Relaxed surfaces of Cu6GaGe (Pmm2)

Miller indices refer to the conventional cell with roughly a = 4.2 Å, b = 5.2 Å, c = 4.5 Å. A slab's termination, or an adsorbate's site, needn't be the most stable one. Unless it was free, the lattice is the bulk crystal's, which may come from another functional.

A (001) slab (12 Cu, 2 Ga and 2 Ge atoms), relaxed in RPBE with the first 8 atoms held:
16
Lattice="4.286 0 0 0 5.3367 0 0 0 21.8379" pbc="T T F"
Cu 0 0 5.912
Ga 0 2.668 5.861
Cu 2.143 1.347 6.518
Cu 2.143 3.99 6.518
Cu 0 1.331 8.12
Cu 0 4.006 8.12
Ge 2.143 0 8.884
Cu 2.143 2.668 8.897
Cu 0 0 10.486
Ga 0 2.668 10.479
Cu 2.143 1.325 11.19
Cu 2.143 4.011 11.19
Cu 0 1.314 12.788
Cu 0 4.022 12.788
Cu 2.143 2.668 13.377
Ge 2.143 0 13.483

A (001) slab with H added as an adsorbate (24 Cu, 4 Ga, 4 Ge and 1 H atoms), relaxed in RPBE with the first 16 atoms held:
33
Lattice="4.286 5.3367 0 -4.286 5.3367 0 0 0 21.8379" pbc="T T F"
Cu 0 0 5.912
Ga 0 2.668 5.861
Cu 0 5.337 5.912
Ga 0 8.005 5.861
Cu -2.143 3.99 6.518
Cu 2.143 3.99 6.518
Cu -2.143 6.683 6.518
Cu 2.143 6.683 6.518
Cu 0 1.331 8.12
Cu 0 4.006 8.12
Cu 0 6.667 8.12
Cu 0 9.343 8.12
Cu -2.143 2.668 8.897
Cu 2.143 2.668 8.897
Ge -2.143 5.337 8.884
Ge 2.143 5.337 8.884
Cu -0.002 0.014 10.529
Ga 0 2.668 10.465
Cu -0.002 5.323 10.529
Ga -0.004 8.005 10.482
Cu -2.146 4.002 11.174
Cu 2.137 4.005 11.17
Cu -2.149 6.668 11.17
Cu 2.14 6.671 11.174
Cu -0.048 6.669 12.825
Cu -0.048 9.341 12.825
Cu -0.024 1.289 12.852
Cu -0.024 4.048 12.852
Cu 2.072 2.668 13.394
Ge -2.169 5.312 13.431
Ge 2.117 5.361 13.431
Cu 2.108 8.005 13.362
H 0.321 2.668 13.841

A (001) slab with H added as an adsorbate (24 Cu, 4 Ga, 4 Ge and 1 H atoms), relaxed in RPBE with the first 16 atoms held:
33
Lattice="4.286 5.3367 0 -4.286 5.3367 0 0 0 21.8379" pbc="T T F"
Ge -2.143 5.337 5.849
Ge 2.143 5.337 5.849
Cu -2.143 2.668 5.936
Cu 2.143 2.668 5.936
Cu 0 1.312 6.557
Cu 0 4.025 6.557
Cu 0 6.648 6.557
Cu 0 9.362 6.557
Cu -2.143 3.991 8.12
Cu 2.143 3.991 8.12
Cu -2.143 6.682 8.12
Cu 2.143 6.682 8.12
Cu 0 0 8.897
Ga 0 2.668 8.871
Cu 0 5.337 8.897
Ga 0 8.005 8.871
Cu 2.137 2.686 10.497
Ge -2.15 5.337 10.528
Ge 2.132 5.337 10.5
Cu 2.137 7.988 10.497
Cu -0.009 1.337 11.151
Cu -0.012 4.003 11.164
Cu -0.012 6.671 11.164
Cu -0.009 9.336 11.151
Cu -2.209 3.993 12.855
Cu 2.1 3.975 12.883
Cu -2.209 6.68 12.855
Cu 2.1 6.699 12.883
Ga -0.046 2.687 13.425
Cu -0.076 5.337 13.38
Cu 4.224 5.337 13.406
Ga -0.046 7.987 13.425
H 2.512 5.337 13.874

A (001) slab with H added as an adsorbate (24 Cu, 4 Ga, 4 Ge and 1 H atoms), relaxed in RPBE with the first 16 atoms held:
33
Lattice="4.286 5.3367 0 -4.286 5.3367 0 0 0 21.8379" pbc="T T F"
Cu 0 0 5.912
Ga 0 2.668 5.861
Cu 0 5.337 5.912
Ga 0 8.005 5.861
Cu -2.143 3.99 6.518
Cu 2.143 3.99 6.518
Cu -2.143 6.683 6.518
Cu 2.143 6.683 6.518
Cu 0 1.331 8.12
Cu 0 4.006 8.12
Cu 0 6.667 8.12
Cu 0 9.343 8.12
Cu -2.143 2.668 8.897
Cu 2.143 2.668 8.897
Ge -2.143 5.337 8.884
Ge 2.143 5.337 8.884
Cu 0 0.01 10.525
Ga 0 2.668 10.461
Cu 0 5.326 10.525
Ga 0 8.005 10.479
Cu -2.143 4.004 11.176
Cu 2.143 4.004 11.176
Cu -2.143 6.67 11.176
Cu 2.143 6.67 11.176
Cu 0 1.261 12.835
Cu 0 4.075 12.835
Cu 0 6.686 12.829
Cu 0 9.324 12.829
Cu -2.084 2.668 13.383
Cu 2.084 2.668 13.383
Ge -2.143 5.337 13.436
Ge 2.143 5.337 13.436
H 0 2.668 13.813

A (001) slab with H added as an adsorbate (24 Cu, 4 Ga, 4 Ge and 1 H atoms), relaxed in RPBE with the first 16 atoms held:
33
Lattice="4.286 5.3367 0 -4.286 5.3367 0 0 0 21.8379" pbc="T T F"
Cu 0 0 5.912
Ga 0 2.668 5.861
Cu 0 5.337 5.912
Ga 0 8.005 5.861
Cu -2.143 3.99 6.518
Cu 2.143 3.99 6.518
Cu -2.143 6.683 6.518
Cu 2.143 6.683 6.518
Cu 0 1.331 8.12
Cu 0 4.006 8.12
Cu 0 6.667 8.12
Cu 0 9.343 8.12
Cu -2.143 2.668 8.897
Cu 2.143 2.668 8.897
Ge -2.143 5.337 8.884
Ge 2.143 5.337 8.884
Cu 0 0 10.453
Ga 0 2.668 10.503
Cu 0 5.337 10.453
Ga 0 8.005 10.503
Cu -2.143 4.021 11.214
Cu 2.143 4.018 11.183
Cu -2.143 6.653 11.214
Cu 2.143 6.656 11.183
Cu 0.019 1.289 12.795
Cu -0.019 4.048 12.795
Cu -0.019 6.626 12.795
Cu 0.019 9.384 12.795
Cu 2.143 2.678 13.351
Cu 2.143 7.995 13.351
Ge 2.143 5.337 13.45
Ge -2.143 5.337 13.678
H -2.143 5.337 15.252

A (001) slab with S added as an adsorbate (24 Cu, 4 Ga, 4 Ge and 1 S atoms), relaxed in RPBE with the first 16 atoms held:
33
Lattice="4.286 5.3367 0 -4.286 5.3367 0 0 0 21.8379" pbc="T T F"
Ge -2.143 5.337 5.849
Ge 2.143 5.337 5.849
Cu -2.143 2.668 5.936
Cu 2.143 2.668 5.936
Cu 0 1.312 6.557
Cu 0 4.025 6.557
Cu 0 6.648 6.557
Cu 0 9.362 6.557
Cu -2.143 3.991 8.12
Cu 2.143 3.991 8.12
Cu -2.143 6.682 8.12
Cu 2.143 6.682 8.12
Cu 0 0 8.897
Ga 0 2.668 8.871
Cu 0 5.337 8.897
Ga 0 8.005 8.871
Cu -2.143 2.718 10.488
Ge -2.143 5.337 10.527
Ge 2.143 5.337 10.473
Cu -2.143 7.956 10.488
Cu -0.033 1.326 11.181
Cu 0.033 4.011 11.181
Cu 0.033 6.662 11.181
Cu -0.033 9.347 11.181
Cu -2.143 3.897 12.805
Cu 2.143 4.045 12.844
Cu 2.143 6.628 12.844
Cu -2.143 6.776 12.805
Ga 0 2.668 13.43
Ga 0 8.005 13.43
Cu -4.257 5.337 13.506
Cu -0.029 5.337 13.506
S -2.143 5.337 14.609

A (001) slab with S added as an adsorbate (24 Cu, 4 Ga, 4 Ge and 1 S atoms), relaxed in RPBE with the first 16 atoms held:
33
Lattice="4.286 5.3367 0 -4.286 5.3367 0 0 0 21.8379" pbc="T T F"
Ge -2.143 5.337 5.849
Ge 2.143 5.337 5.849
Cu -2.143 2.668 5.936
Cu 2.143 2.668 5.936
Cu 0 1.312 6.557
Cu 0 4.025 6.557
Cu 0 6.648 6.557
Cu 0 9.362 6.557
Cu -2.143 3.991 8.12
Cu 2.143 3.991 8.12
Cu -2.143 6.682 8.12
Cu 2.143 6.682 8.12
Cu 0 0 8.897
Ga 0 2.668 8.871
Cu 0 5.337 8.897
Ga 0 8.005 8.871
Cu 2.143 7.999 10.423
Ge -2.13 5.328 10.526
Ge 2.161 5.35 10.474
Cu -2.131 7.974 10.456
Cu 0.025 1.345 11.239
Cu 0.05 3.954 11.19
Cu -0.011 6.667 11.163
Cu 0.025 9.35 11.19
Cu -2.09 3.944 12.746
Cu 2.198 4.01 12.725
Cu -2.065 6.659 12.838
Cu 2.211 6.686 12.764
Cu 0.112 5.366 13.371
Ga 0.096 7.968 13.43
Cu 0.007 10.516 13.514
Ga -0.065 2.849 13.646
S -3.199 6.623 14.865

A (001) slab with S added as an adsorbate (24 Cu, 4 Ga, 4 Ge and 1 S atoms), relaxed in RPBE with the first 16 atoms held:
33
Lattice="4.286 5.3367 0 -4.286 5.3367 0 0 0 21.8379" pbc="T T F"
Cu 0 0 5.912
Ga 0 2.668 5.861
Cu 0 5.337 5.912
Ga 0 8.005 5.861
Cu -2.143 3.99 6.518
Cu 2.143 3.99 6.518
Cu -2.143 6.683 6.518
Cu 2.143 6.683 6.518
Cu 0 1.331 8.12
Cu 0 4.006 8.12
Cu 0 6.667 8.12
Cu 0 9.343 8.12
Cu -2.143 2.668 8.897
Cu 2.143 2.668 8.897
Ge -2.143 5.337 8.884
Ge 2.143 5.337 8.884
Cu 0 0.023 10.521
Ga 0 2.667 10.484
Cu 0 5.311 10.522
Ga 0 8.004 10.451
Cu -2.158 3.988 11.198
Cu 2.158 3.988 11.198
Cu -2.128 6.683 11.198
Cu 2.128 6.683 11.198
Cu 0 1.233 12.774
Cu 0 4.1 12.775
Cu 0 6.708 12.835
Cu 0 9.298 12.834
Ge -2.143 5.335 13.436
Ge 2.143 5.335 13.436
Cu -2.096 2.667 13.499
Cu 2.096 2.667 13.499
S 0 2.665 14.601
